Relaxed structures from a DFT study of the reaction SiH2Cl2(g) → SiHCl2* + H* (dissociative adsorption) at the two atoms of one dimer (bare Si and bare Si) on clean Si(001)-2×1, calculated in a cell of four dimers

They can include metastable forms and reference structures, such as a clean host or a free molecule. Learned potentials proposed many of the starting structures, and made any amorphous part.

A slab (Cl2H18Si57), relaxed in r2SCAN+rVV10 with the first 32 atoms held:
77
Lattice="10.8716 0 0 0 10.8716 0 0 0 27.5" pbc="T T F"
H 1.917 0.801 6
H 7.353 0.801 6
H 0.801 1.917 6
H 6.237 1.917 6
H 4.635 3.519 6
H 10.07 3.519 6
H 3.519 4.635 6
H 8.955 4.635 6
H 1.917 6.237 6
H 7.353 6.237 6
H 0.801 7.353 6
H 6.237 7.353 6
H 4.635 8.955 6
H 10.07 8.955 6
H 3.519 10.07 6
H 8.955 10.07 6
Si 2.718 0 6.968
Si 8.154 0 6.968
Si 0 2.718 6.968
Si 5.436 2.718 6.968
Si 2.718 5.436 6.968
Si 8.154 5.436 6.968
Si 0 8.154 6.968
Si 5.436 8.154 6.968
Si 4.077 1.359 8.327
Si 9.513 1.359 8.327
Si 1.359 4.077 8.327
Si 6.795 4.077 8.327
Si 4.077 6.795 8.327
Si 9.513 6.795 8.327
Si 1.359 9.513 8.327
Si 6.795 9.513 8.327
Si 5.441 0.004 9.689
Si 8.107 2.671 9.677
Si 2.749 2.756 9.685
Si 5.43 5.422 9.686
Si 0.024 5.457 9.676
Si 2.677 8.113 9.678
Si 8.194 8.19 9.683
Si 10.858 10.868 9.688
Si 9.501 4.062 10.912
Si 1.38 1.372 10.97
Si 6.807 6.821 10.959
Si 4.05 9.484 10.955
Si 6.775 1.337 11.135
Si 4.093 4.092 11.123
Si 1.348 6.782 11.136
Si 9.529 9.533 11.127
Si 8.178 5.423 12.248
Si 2.724 0.003 12.292
Si 10.847 2.737 12.269
Si 5.439 8.155 12.293
Si 5.398 2.688 12.529
Si 2.749 5.456 12.532
Si 0.021 8.183 12.531
Si 8.122 10.833 12.538
Si 6.858 4.12 13.723
Si 3.962 1.284 13.805
Si 9.547 1.414 13.762
Si 1.408 3.936 13.774
Si 9.365 6.848 13.768
Si 4.061 6.964 13.836
Si 6.721 9.387 13.806
Si 1.537 9.487 13.832
Si 0.756 0.679 14.527
Si 10.317 4.888 14.525
Si 6.124 6.177 14.542
Si 8.653 3.235 14.963
Si 4.894 10.325 14.978
Si 2.305 2.271 15.212
Si 7.714 7.741 15.227
Si 3.18 8.61 15.313
Cl 5.565 0.13 16.843
Si 8.134 3.084 17.251
Cl 6.272 3.94 17.509
H 8.09 1.688 17.734
H 9.103 3.871 18.05

A slab (Cl2H18Si57), relaxed in r2SCAN+rVV10 with the first 32 atoms held:
77
Lattice="10.8716 0 0 0 10.8716 0 0 0 27.5" pbc="T T F"
H 1.917 0.801 6
H 7.353 0.801 6
H 0.801 1.917 6
H 6.237 1.917 6
H 4.635 3.519 6
H 10.07 3.519 6
H 3.519 4.635 6
H 8.955 4.635 6
H 1.917 6.237 6
H 7.353 6.237 6
H 0.801 7.353 6
H 6.237 7.353 6
H 4.635 8.955 6
H 10.07 8.955 6
H 3.519 10.07 6
H 8.955 10.07 6
Si 2.718 0 6.968
Si 8.154 0 6.968
Si 0 2.718 6.968
Si 5.436 2.718 6.968
Si 2.718 5.436 6.968
Si 8.154 5.436 6.968
Si 0 8.154 6.968
Si 5.436 8.154 6.968
Si 4.077 1.359 8.327
Si 9.513 1.359 8.327
Si 1.359 4.077 8.327
Si 6.795 4.077 8.327
Si 4.077 6.795 8.327
Si 9.513 6.795 8.327
Si 1.359 9.513 8.327
Si 6.795 9.513 8.327
Si 5.446 0.01 9.685
Si 8.109 2.673 9.683
Si 2.761 2.762 9.681
Si 0.014 5.448 9.683
Si 5.425 5.425 9.683
Si 2.675 8.11 9.684
Si 8.2 8.201 9.68
Si 10.86 10.861 9.684
Si 1.381 1.379 10.942
Si 9.497 4.055 10.938
Si 6.818 6.819 10.935
Si 4.058 9.49 10.947
Si 6.774 1.335 11.141
Si 4.096 4.097 11.136
Si 1.337 6.776 11.141
Si 9.532 9.535 11.14
Si 2.718 0.001 12.271
Si -0.001 2.714 12.268
Si 8.162 5.44 12.252
Si 5.439 8.151 12.269
Si 5.432 2.716 12.543
Si 2.718 5.435 12.544
Si 10.866 8.153 12.548
Si 8.148 10.865 12.552
Si 3.927 1.361 13.806
Si 9.503 1.509 13.802
Si 1.359 3.929 13.795
Si 6.95 4.089 13.759
Si 9.348 6.805 13.801
Si 4.079 6.946 13.789
Si 6.799 9.348 13.813
Si 1.506 9.511 13.8
Si 0.691 0.699 14.532
Si 10.171 4.75 14.511
Si 4.74 10.169 14.526
Si 6.105 6.102 14.609
Si 2.261 2.271 15.249
Si 8.595 3.187 15.229
Si 3.169 8.6 15.244
Si 7.716 7.711 15.302
H 5.513 5.343 16.254
Cl 5.382 2.816 17.593
Si 5.38 4.839 17.684
Cl 3.613 5.562 18.354
H 6.5 5.337 18.494

A slab (Cl2H18Si57), relaxed in r2SCAN+rVV10 with the first 32 atoms held:
77
Lattice="10.8716 0 0 0 10.8716 0 0 0 27.5" pbc="T T F"
H 1.917 0.801 6
H 7.353 0.801 6
H 0.801 1.917 6
H 6.237 1.917 6
H 4.635 3.519 6
H 10.07 3.519 6
H 3.519 4.635 6
H 8.955 4.635 6
H 1.917 6.237 6
H 7.353 6.237 6
H 0.801 7.353 6
H 6.237 7.353 6
H 4.635 8.955 6
H 10.07 8.955 6
H 3.519 10.07 6
H 8.955 10.07 6
Si 2.718 0 6.968
Si 8.154 0 6.968
Si 0 2.718 6.968
Si 5.436 2.718 6.968
Si 2.718 5.436 6.968
Si 8.154 5.436 6.968
Si 0 8.154 6.968
Si 5.436 8.154 6.968
Si 4.077 1.359 8.327
Si 9.513 1.359 8.327
Si 1.359 4.077 8.327
Si 6.795 4.077 8.327
Si 4.077 6.795 8.327
Si 9.513 6.795 8.327
Si 1.359 9.513 8.327
Si 6.795 9.513 8.327
Si 5.447 0.012 9.685
Si 8.11 2.675 9.683
Si 2.761 2.761 9.682
Si 0.013 5.448 9.683
Si 5.424 5.424 9.684
Si 2.675 8.11 9.684
Si 8.2 8.199 9.68
Si 10.86 10.86 9.684
Si 1.38 1.378 10.942
Si 9.494 4.057 10.942
Si 6.82 6.815 10.935
Si 4.059 9.491 10.945
Si 6.774 1.339 11.139
Si 4.095 4.095 11.138
Si 1.338 6.776 11.14
Si 9.533 9.533 11.139
Si 10.87 2.715 12.268
Si 8.156 5.435 12.261
Si 5.438 8.148 12.261
Si 2.716 10.87 12.271
Si 5.434 2.718 12.546
Si 2.716 5.434 12.546
Si 10.867 8.151 12.549
Si 8.15 10.868 12.544
Si 3.922 1.363 13.803
Si 9.508 1.507 13.8
Si 1.351 3.93 13.798
Si 6.951 4.089 13.774
Si 9.35 6.802 13.804
Si 4.091 6.944 13.777
Si 6.791 9.36 13.796
Si 1.508 9.507 13.804
Si 0.696 0.696 14.538
Si 10.157 4.74 14.521
Si 4.732 10.169 14.522
Si 6.082 6.077 14.667
Si 8.587 3.166 15.243
Si 3.173 8.588 15.24
Si 2.264 2.275 15.254
Si 7.708 7.724 15.274
Cl 5.327 5.304 16.962
H 8.159 5.582 17.565
Si 6.899 5.978 18.204
H 6.676 7.407 18.444
Cl 6.651 4.943 19.942
